Relaxed surfaces of Ta2Ga5Al (I-4m2)

Miller indices refer to the conventional cell with roughly a = 3.9 Å, c = 16.6 Å. A slab's termination, or an adsorbate's site, needn't be the most stable one. Unless it was free, the lattice is the bulk crystal's, which may come from another functional.

A (114) slab (4 Al, 20 Ga and 8 Ta atoms), relaxed in RPBE:
32
Lattice="5.5396 0 0 2.7698 10.2258 0 0 0 21.9141" pbc="T T F"
Ga 5.536 2.363 7.097
Ga 2.766 7.567 7.145
Ga 1.396 5.009 7.172
Ga 4.149 5.01 7.164
Ga 6.842 10.116 7.378
Al 4.163 10.101 7.499
Ta 5.535 7.406 7.624
Ta 2.76 2.565 7.697
Ga 1.369 3.513 9.741
Ga 4.179 3.508 9.735
Ga 2.784 0.861 9.801
Ta 2.79 5.975 9.76
Ga 5.557 5.967 9.786
Ga 4.158 8.555 9.809
Al 6.944 8.58 9.78
Ta 5.547 1.03 9.905
Ta 5.547 4.417 12.009
Ga 2.784 4.586 12.113
Al 4.174 7.092 12.134
Ga 6.928 7.118 12.105
Ga 2.787 9.706 12.128
Ga 1.369 1.933 12.173
Ga 4.179 1.939 12.179
Ta 5.56 9.698 12.154
Ta 2.76 2.882 14.217
Ta 2.765 8.266 14.29
Al 6.933 5.572 14.415
Ga 4.073 5.557 14.536
Ga 1.396 0.438 14.742
Ga 4.149 0.437 14.75
Ga 5.536 3.084 14.817
Ga 5.536 8.105 14.769

A (114) slab with C added as an adsorbate (4 Al, 1 C, 20 Ga and 8 Ta atoms), relaxed in RPBE with the first 16 atoms held:
33
Lattice="5.5396 0 0 2.7698 10.2258 0 0 0 21.9141" pbc="T T F"
Ga 5.536 2.363 5.847
Ga 1.396 5.009 5.922
Ga 4.149 5.01 5.914
Ga 2.766 7.567 5.895
Ga 6.842 10.116 6.128
Al 4.163 10.101 6.249
Ta 2.76 2.565 6.447
Ta 5.535 7.406 6.374
Ga 1.369 3.513 8.491
Ga 4.179 3.508 8.485
Ta 2.79 5.975 8.51
Ga 5.557 5.967 8.536
Al 6.944 8.58 8.53
Ga 2.784 0.861 8.551
Ga 4.158 8.555 8.559
Ta 5.547 1.03 8.655
Ta 5.536 4.427 10.791
Ga 2.756 4.566 10.832
Ga 1.364 1.918 10.923
Ga 4.177 1.938 10.909
Al 4.177 7.088 10.911
Ga 6.918 7.081 10.865
Ga 2.81 9.674 10.861
Ta 5.576 9.683 10.937
Ta 2.766 2.87 12.967
Ga 4.096 5.357 13.147
Ta 2.593 8.257 13.152
Al 6.936 5.338 13.332
Ga 4.108 0.471 13.428
Ga 1.388 0.439 13.555
Ga 5.535 2.929 13.577
Ga 5.244 8.015 13.675
C 6.96 7.087 14.219

A (114) slab with C added as an adsorbate (4 Al, 1 C, 20 Ga and 8 Ta atoms), relaxed in RPBE with the first 16 atoms held:
33
Lattice="5.5396 0 0 2.7698 10.2258 0 0 0 21.9141" pbc="T T F"
Ga 5.536 2.363 5.847
Ga 1.396 5.009 5.922
Ga 4.149 5.01 5.914
Ga 2.766 7.567 5.895
Ga 6.842 10.116 6.128
Al 4.163 10.101 6.249
Ta 2.76 2.565 6.447
Ta 5.535 7.406 6.374
Ga 1.369 3.513 8.491
Ga 4.179 3.508 8.485
Ta 2.79 5.975 8.51
Ga 5.557 5.967 8.536
Al 6.944 8.58 8.53
Ga 2.784 0.861 8.551
Ga 4.158 8.555 8.559
Ta 5.547 1.03 8.655
Ta 5.493 4.434 10.808
Al 4.16 7.133 10.794
Ga 1.352 1.931 10.944
Ga 4.178 1.939 10.941
Ga 2.726 4.574 10.899
Ga 6.921 7.118 10.863
Ga 2.801 9.722 10.882
Ta 5.578 9.717 10.904
Ta 2.812 8.228 13.019
Ta 2.635 2.896 13.126
Ga 4.176 5.782 13.056
Al 6.973 5.703 13.361
Ga 1.399 0.402 13.466
Ga 4.187 0.411 13.516
Ga 5.589 8.196 13.529
Ga 5.232 3.153 13.864
C 1.457 3.937 14.306

A (114) slab with C added as an adsorbate (4 Al, 1 C, 20 Ga and 8 Ta atoms), relaxed in RPBE with the first 16 atoms held:
33
Lattice="5.5396 0 0 2.7698 10.2258 0 0 0 21.9141" pbc="T T F"
Ga 5.536 2.363 5.847
Ga 1.396 5.009 5.922
Ga 4.149 5.01 5.914
Ga 2.766 7.567 5.895
Ga 6.842 10.116 6.128
Al 4.163 10.101 6.249
Ta 2.76 2.565 6.447
Ta 5.535 7.406 6.374
Ga 1.369 3.513 8.491
Ga 4.179 3.508 8.485
Ta 2.79 5.975 8.51
Ga 5.557 5.967 8.536
Al 6.944 8.58 8.53
Ga 2.784 0.861 8.551
Ga 4.158 8.555 8.559
Ta 5.547 1.03 8.655
Ta 5.581 4.392 10.716
Ga 7 7.171 10.812
Ga 1.371 1.934 10.89
Ga 4.164 1.955 10.902
Ga 2.807 4.612 10.93
Ga 2.789 9.69 10.888
Ta 5.559 9.733 10.9
Al 4.257 7.059 11.027
Ta 2.737 2.833 12.963
Al 6.091 5.958 13.021
Ta 2.749 8.246 13.104
Ga 5.492 3.137 13.41
C 4.308 6.896 13.435
Ga 1.345 0.504 13.482
Ga 4.17 0.576 13.546
Ga 5.573 8.52 13.715
Ga 3.052 5.357 13.83
